Relaxed structures from a DFT study of an interstitial N2 molecule in amorphous In-Ga-Zn oxide (In:Ga:Zn = 10:1:1)

They can include metastable forms and reference structures, such as a clean host or a free molecule. Learned potentials proposed many of the starting structures, and made any amorphous part.

A periodic cell (Ga6In60N2O105Zn6), relaxed in r2SCAN:
179
Lattice="13.3438 0 0 0 13.3438 0 0 0 13.3438" pbc="T T T"
In 8.317 6.961 0.138
O 6.01 0.919 0.213
O 3.322 1.616 0.195
In 11.912 1.472 0.291
O 0.402 2.554 0.342
O 4.226 5.93 0.285
O 6.448 9.186 0.314
Ga 11.155 9.268 0.44
O 6.96 5.393 0.536
O 9.293 8.938 0.459
In 3.401 3.86 0.579
O 4.09 11.803 0.735
O 8.089 12.06 0.677
O 1.206 10.657 0.786
O 11.482 11.083 0.836
In 6.676 2.978 1.108
O 12.861 5.11 1.109
Ga 1.759 8.931 1.249
O 10.704 2.886 1.257
In 5.214 10.254 1.597
In 11.125 6.024 1.7
O 11.686 8.095 1.725
O 3.545 8.979 1.655
In 9.955 12.444 1.672
In 4.728 0.202 1.788
Zn 0.291 3.554 1.946
In 5.361 5.832 2.011
In 13.233 11.706 2.048
O 11.976 0.144 2.113
O 5.048 3.753 2.141
O 9.058 6.814 2.211
O 2.172 4.181 2.308
In 9.299 8.795 2.789
O 6.278 1.302 2.86
O 1.329 8.126 2.887
O 5.844 11.896 2.905
O 9.155 0.482 3.023
O 3.221 0.963 3.02
In 9.736 2.503 3.014
O 7.906 3.548 2.973
O 9.417 10.842 2.951
O 10.507 4.743 3.341
O 3.82 6.433 3.337
In 1.706 5.996 3.388
O 12.559 10.375 3.53
O 6.648 6.231 3.572
O 5.464 9.094 3.611
O 0.236 2.713 3.678
In 8.563 5.421 3.849
O 13.01 6.112 3.84
In 12.723 8.269 3.753
In 3.31 8.705 3.751
O 0.728 12.686 3.768
In 2.532 2.813 3.93
In 7.415 13.097 3.861
In 12.481 0.802 4.148
O 3.189 10.774 4.187
In 6.284 2.832 4.291
O 10.716 8.322 4.331
Zn 10.658 10.815 4.386
In 12.22 4.214 4.452
Ga 6.486 7.826 4.463
In 2.749 12.905 4.459
O 8.081 8.676 4.625
O 11.011 2.341 4.686
In 5.306 10.933 4.755
O 4.409 3.521 4.856
O 2.013 4.767 5.2
O 11.564 12.368 5.157
O 2.76 7.475 5.342
In 4.032 5.71 5.374
In 0.085 11.226 5.364
O 7.171 1.164 5.541
O 7.131 11.736 5.562
O 2.542 1.597 5.662
O 0.238 9.085 5.71
O 4.463 12.66 5.742
O 7.445 3.931 5.784
O 8.932 6.266 5.766
Ga 9.523 8.172 5.763
O 5.72 7.086 5.971
O 9.876 10.231 6.127
O 12.982 1.098 6.209
O 1.725 12.224 6.285
O 12.342 4.438 6.502
O 4.713 9.903 6.511
In 3.868 2.823 6.845
Zn 0.852 5.155 6.755
In 8.363 2.261 6.906
In 11.465 2.188 6.97
In 6.962 5.611 6.955
In 1.881 8.249 6.968
In 6.004 13.266 7.034
In 10.755 12.123 7.143
O 9.912 0.691 7.162
In 1.335 0.782 7.212
O 4.676 4.8 7.197
O 10.555 7.692 7.235
In 8.067 10.619 7.162
In 3.372 11.313 7.213
In 10.48 5.559 7.32
In 12.255 8.779 7.369
O 12.524 10.991 7.405
O 10.007 3.494 7.628
O 0.271 7.052 7.569
O 5.479 1.851 7.666
In 5.421 8.473 7.795
O 7.562 8.742 7.849
O 1.982 10.003 8.208
O 3.45 7.677 8.261
O 2.601 1.989 8.394
O 7.053 12.005 8.402
O 1.91 5.014 8.454
O 8.548 5.658 8.463
O 4.391 12.546 8.525
O 6.091 6.643 8.69
O 9.675 11.022 8.697
O 7.775 2.625 8.862
O 12.324 1.897 8.989
In 4.045 5.818 9.01
O 1.236 12.931 9.024
O 11.584 5.532 9.118
In 0.318 10.99 9.26
In 0.283 6.094 9.497
O 12.489 9.113 9.466
In 5.771 2.753 9.553
Ga 8.368 4.196 9.611
In 7.888 7.433 9.554
O 4.9 9.622 9.588
In 3.142 0.286 9.852
N 9.711 0.502 9.906
In 11.573 3.574 9.934
In 2.123 3.415 9.962
O 4.101 3.988 9.993
In 2.921 9.065 9.974
Zn 8.515 11.934 9.983
In 5.652 11.641 10.137
In 10.576 9.69 10.168
O 12.127 12.136 10.221
In 13.22 0.618 10.37
N 9.748 1.5 10.351
O 0.243 4.122 10.435
O 9.692 7.851 10.441
O 6.801 4.334 10.541
O 1.68 7.389 10.497
O 4.849 1.259 10.645
O 9.751 4.428 10.775
O 1.74 1.534 10.962
Zn 10.735 6.311 10.961
O 4.481 6.729 10.997
O 6.997 10.129 11.026
O 1.347 10.248 11.023
O 7.254 12.907 11.04
O 3.76 12.066 11.134
O 12.608 6.463 11.492
O 9.658 11.057 11.499
O 7.178 7.155 11.646
In 0.152 8.455 11.576
In 5.602 8.65 11.646
O 11.655 3.026 12.013
In 5.79 5.356 12.022
O 3.598 9.081 12.093
O 11.795 9.5 12.09
In 11.502 11.934 12.201
In 2.804 6.768 12.324
Ga 4.784 1.641 12.391
O 2.118 4.693 12.393
O 13.169 0.083 12.489
In 13.335 4.531 12.516
In 2.782 11.006 12.613
O 5.193 3.421 12.74
In 7.972 0.391 12.783
In 9.809 3.717 12.829
In 8.045 10.402 12.802
Zn 1.554 1.262 12.897
O 10.271 0.168 13.071
O 8.197 2.466 13.12
O 10.071 5.801 13.137
O 1.242 7.802 13.28

A periodic cell (Ga6In60N2O105Zn6), relaxed in HSE06:
179
Lattice="13.3438 0 0 0 13.3438 0 0 0 13.3438" pbc="T T T"
In 8.33 6.961 0.128
O 5.99 0.945 0.229
O 3.298 1.676 0.177
In 11.9 1.476 0.292
O 0.372 2.558 0.345
O 4.243 5.954 0.298
O 6.434 9.226 0.316
O 9.286 8.934 0.443
Ga 11.148 9.277 0.431
O 6.964 5.424 0.528
In 3.412 3.889 0.588
O 4.104 11.809 0.74
O 8.099 12.071 0.665
O 1.231 10.677 0.804
O 11.493 11.091 0.811
In 6.675 2.985 1.109
O 12.845 5.109 1.111
O 10.666 2.857 1.251
Ga 1.769 8.944 1.262
In 5.209 10.264 1.613
In 11.123 6.028 1.685
O 11.663 8.101 1.725
O 3.55 8.997 1.679
In 9.954 12.446 1.67
In 4.747 0.193 1.806
Zn 0.319 3.563 1.941
In 5.364 5.839 2.018
O 11.98 0.133 2.118
O 5.068 3.77 2.132
In 13.23 11.702 2.056
O 9.074 6.82 2.2
O 2.193 4.177 2.327
In 9.334 8.784 2.781
O 6.276 1.305 2.885
O 1.344 8.117 2.89
O 9.475 10.817 2.919
O 5.849 11.897 2.921
O 9.137 0.463 3.028
O 3.236 0.941 3.023
In 9.732 2.479 3.015
O 7.918 3.541 2.993
O 10.519 4.753 3.325
In 1.721 5.987 3.403
O 3.827 6.428 3.357
O 6.673 6.245 3.543
O 12.598 10.363 3.53
O 5.471 9.097 3.632
O 0.242 2.723 3.677
In 8.579 5.429 3.819
O 13.035 6.111 3.846
In 12.742 8.26 3.753
In 3.32 8.704 3.761
O 0.731 12.684 3.772
In 2.542 2.799 3.927
In 7.403 13.111 3.889
In 12.497 0.799 4.151
O 3.213 10.771 4.189
In 6.29 2.836 4.303
O 10.742 8.36 4.333
In 12.214 4.209 4.438
Zn 10.67 10.794 4.393
Ga 6.499 7.821 4.458
In 2.755 12.884 4.451
O 8.106 8.649 4.603
O 11.024 2.325 4.654
O 4.411 3.507 4.85
In 5.309 10.929 4.769
O 2.026 4.781 5.206
O 11.585 12.352 5.167
In 4.026 5.713 5.387
O 2.792 7.5 5.364
In 0.085 11.211 5.369
O 7.161 1.16 5.569
O 2.551 1.587 5.647
O 7.126 11.732 5.566
O 8.942 6.247 5.743
Ga 9.54 8.152 5.742
O 0.239 9.078 5.723
O 7.406 3.916 5.812
O 4.459 12.646 5.758
O 5.74 7.07 5.962
O 9.849 10.241 6.135
O 12.992 1.131 6.209
O 1.73 12.202 6.275
O 12.327 4.462 6.471
O 4.725 9.908 6.532
Zn 0.833 5.157 6.743
In 3.876 2.812 6.827
In 8.351 2.259 6.916
In 6.975 5.611 6.942
In 11.448 2.16 6.975
In 1.886 8.241 6.98
In 5.987 13.259 7.047
In 10.745 12.096 7.139
O 9.918 0.668 7.157
In 1.345 0.756 7.181
O 4.642 4.793 7.192
O 10.581 7.666 7.196
In 8.055 10.618 7.178
In 3.373 11.303 7.216
In 10.488 5.537 7.31
In 12.263 8.766 7.377
O 12.518 10.977 7.407
O 9.993 3.482 7.546
O 0.282 7.067 7.596
O 5.452 1.831 7.686
In 5.41 8.465 7.803
O 7.536 8.756 7.873
O 1.993 9.992 8.209
O 3.453 7.662 8.275
O 2.591 1.968 8.355
O 1.877 5.008 8.446
O 7.028 11.997 8.403
O 8.548 5.652 8.455
O 4.371 12.53 8.538
O 6.095 6.633 8.671
O 9.665 11.012 8.706
O 7.755 2.643 8.857
O 12.29 1.905 9.012
In 4.059 5.811 9.014
O 1.23 12.924 9.006
O 11.599 5.499 9.106
In 0.321 10.977 9.257
In 0.295 6.089 9.506
In 7.885 7.427 9.538
O 12.48 9.122 9.461
In 5.753 2.756 9.554
Ga 8.348 4.204 9.618
O 4.897 9.607 9.604
In 3.138 0.281 9.851
N 9.668 0.513 9.909
In 2.1 3.389 9.877
In 11.598 3.581 9.974
O 4.065 3.975 9.961
In 2.923 9.053 9.981
Zn 8.488 11.894 10.005
In 5.636 11.64 10.144
In 10.582 9.691 10.176
O 12.139 12.114 10.23
In 13.213 0.599 10.342
N 9.746 1.507 10.34
O 9.694 7.85 10.393
O 0.269 4.124 10.463
O 6.773 4.348 10.531
O 1.684 7.388 10.51
O 4.824 1.284 10.657
O 9.743 4.417 10.767
O 1.726 1.53 10.918
Zn 10.74 6.314 10.921
O 4.482 6.718 11.008
O 1.359 10.238 11.013
O 7.243 12.914 11.048
O 6.978 10.164 11.05
O 3.756 12.077 11.144
O 12.609 6.466 11.473
O 9.662 11.039 11.509
O 7.184 7.183 11.637
In 0.162 8.455 11.578
In 5.608 8.665 11.654
O 11.647 3.065 12.034
In 5.801 5.375 12.034
O 3.613 9.09 12.095
O 11.798 9.47 12.086
In 11.485 11.958 12.196
In 2.811 6.773 12.338
Ga 4.769 1.674 12.401
O 13.128 0.119 12.451
In 13.339 4.551 12.53
O 2.1 4.745 12.48
In 2.802 11.001 12.618
O 5.198 3.447 12.746
In 7.944 0.396 12.787
In 9.799 3.715 12.831
In 8.039 10.408 12.815
Zn 1.539 1.323 12.855
O 10.263 0.172 13.079
O 8.183 2.469 13.123
O 10.058 5.786 13.143
O 1.264 7.837 13.274
